Relaxed structures from a DFT study of the aqueous cleavage of the Si-O bond of Si(OH)2-O in the ring Si(OH)2O(SiH2O)4 (a cluster model of SiO2) by F⁻; 3 further explicit waters

They can include metastable forms and fragments. Learned potentials proposed many of the starting structures.

The reactants' complex (1 F, 16 H, 10 O and 5 Si atoms, charge -1, singlet), relaxed in B3LYP-D4 in a continuum of water:
32
pbc="F F F"
O 1.185 0.242 0.928
Si 0.09 -0.84 1.462
O -0.594 -0.448 2.874
O -1.07 -1.053 0.321
Si -1.481 -0.93 -1.252
O -0.608 0.274 -1.969
Si 0.917 0.555 -2.528
O 1.831 -0.776 -2.294
Si 2.928 -1.718 -1.536
O 2.15 -2.825 -0.616
Si 1.7 -3.408 0.847
O 0.867 -2.26 1.665
F -1.444 1.912 2.972
O -3.274 1.82 1.134
O 0.254 2.735 1.128
O -1.698 2.808 -0.885
H 0.907 1.204 0.937
H -0.961 0.496 2.963
H -2.901 -0.551 -1.345
H -1.198 -2.209 -1.935
H 1.478 1.713 -1.808
H 0.83 0.805 -3.979
H 3.805 -0.883 -0.689
H 3.688 -2.444 -2.571
H 0.831 -4.577 0.616
H 2.896 -3.759 1.638
H -4.02 2.376 1.401
H -2.62 1.872 1.887
H -0.349 2.851 0.358
H -0.366 2.53 1.877
H -1.43 2.019 -1.389
H -2.344 2.469 -0.215

The products' complex (1 F, 16 H, 10 O and 5 Si atoms, charge -1, singlet), relaxed in B3LYP-D4 in a continuum of water:
32
pbc="F F F"
O -2.059 -0.193 -0.558
Si -1.2 -0.457 -1.854
O -0.507 0.852 -2.547
O -0.059 -1.614 -1.609
Si 1.438 -2.128 -2.001
O 2.551 -0.962 -1.7
Si 2.919 0.511 -1.103
O 1.909 0.89 0.144
Si 1.532 0.386 1.669
O 1.006 -1.156 1.628
Si -0.234 -2.225 1.823
O -1.681 -1.518 1.563
F -2.107 -1.072 -3.058
O -2.229 2.153 0.587
O -0.001 2.889 -0.842
O -2.475 0.765 3.044
H -1.843 -1.016 0.67
H -0.322 1.638 -1.968
H 1.754 -3.306 -1.173
H 1.505 -2.447 -3.444
H 4.309 0.463 -0.609
H 2.73 1.544 -2.136
H 2.755 0.437 2.496
H 0.48 1.292 2.163
H -0.233 -2.695 3.227
H 0.025 -3.348 0.898
H -2.217 1.262 0.111
H -3.04 2.594 0.292
H -0.79 2.753 -0.262
H 0.724 2.434 -0.379
H -2.211 -0.095 2.655
H -2.427 1.37 2.273

An intermediate (1 F, 16 H, 10 O and 5 Si atoms, charge -1, singlet), relaxed in B3LYP-D4 in a continuum of water:
32
pbc="F F F"
O -0.286 -2.696 -1.491
Si 0.245 -1.651 -0.295
O 1.868 -1.216 -0.183
O -0.824 -1.078 0.867
Si -1.306 -1.71 2.298
O -2.398 -0.642 2.924
Si -3.054 0.828 2.63
O -1.881 1.912 2.26
Si -0.336 2.171 1.789
O -0.181 1.966 0.168
Si -0.841 1.116 -1.092
O -0.063 -0.286 -1.336
F 0.576 -3.039 0.752
O 1.064 -0.506 -3.821
O 2.738 1.355 -0.441
O 3.017 1.436 -3.234
H -0.218 -3.627 -1.235
H 2.391 -1.804 0.381
H -2.004 -3 2.13
H -0.193 -1.811 3.264
H -3.991 0.747 1.491
H -3.733 1.277 3.861
H 0.56 1.228 2.49
H 0.002 3.573 2.096
H -0.648 1.945 -2.3
H -2.281 0.925 -0.814
H 1.437 -1.396 -3.9
H 0.64 -0.488 -2.928
H 2.455 0.414 -0.329
H 2.949 1.448 -2.252
H 2.367 0.75 -3.503
H 1.931 1.86 -0.249

A reactant or product on its own (10 H, 7 O and 5 Si atoms, singlet), relaxed in B3LYP-D4 in a continuum of water:
22
pbc="F F F"
O -0.365 1.023 1.931
Si 0.872 1.494 0.974
O 1.691 2.681 1.723
O 1.939 0.295 0.734
Si 2.271 -1.304 0.605
O 0.891 -2.122 0.268
Si -0.7 -2.386 0.527
O -1.535 -1.003 0.171
Si -2.364 -0.32 -1.086
O -1.32 0.528 -2.017
Si -0.085 1.61 -2.015
O 0.297 1.988 -0.466
H -1.011 0.399 1.554
H 1.243 3.515 1.929
H 3.207 -1.499 -0.515
H 2.822 -1.783 1.888
H -1.144 -3.466 -0.373
H -0.935 -2.683 1.951
H -3.366 0.586 -0.496
H -2.961 -1.382 -1.917
H -0.524 2.843 -2.692
H 1.077 0.986 -2.677

A reactant or product on its own (1 F, 11 H, 7 O and 5 Si atoms, singlet), relaxed in B3LYP-D4 in a continuum of water:
24
pbc="F F F"
O -0.369 -0.53 -3.111
Si -0.655 -1.672 -1.937
O -1.104 -0.939 -0.55
Si -2.228 -0.253 0.426
O -1.616 -0.125 1.933
Si -0.421 0.251 2.981
O 1.025 -0.282 2.428
Si 1.983 -0.864 1.242
O 1.951 0.146 -0.055
Si 1.463 1.548 -0.681
O 0.176 2.03 0.184
O 1.247 1.487 -2.279
F 2.646 2.62 -0.492
H -1.121 -0.17 -3.609
H 0.639 -2.335 -1.721
H -1.723 -2.586 -2.39
H -2.6 1.076 -0.094
H -3.403 -1.146 0.501
H -0.357 1.711 3.178
H -0.706 -0.451 4.248
H 1.51 -2.188 0.804
H 3.365 -0.91 1.755
H -0.354 2.789 -0.102
H 0.653 0.794 -2.661
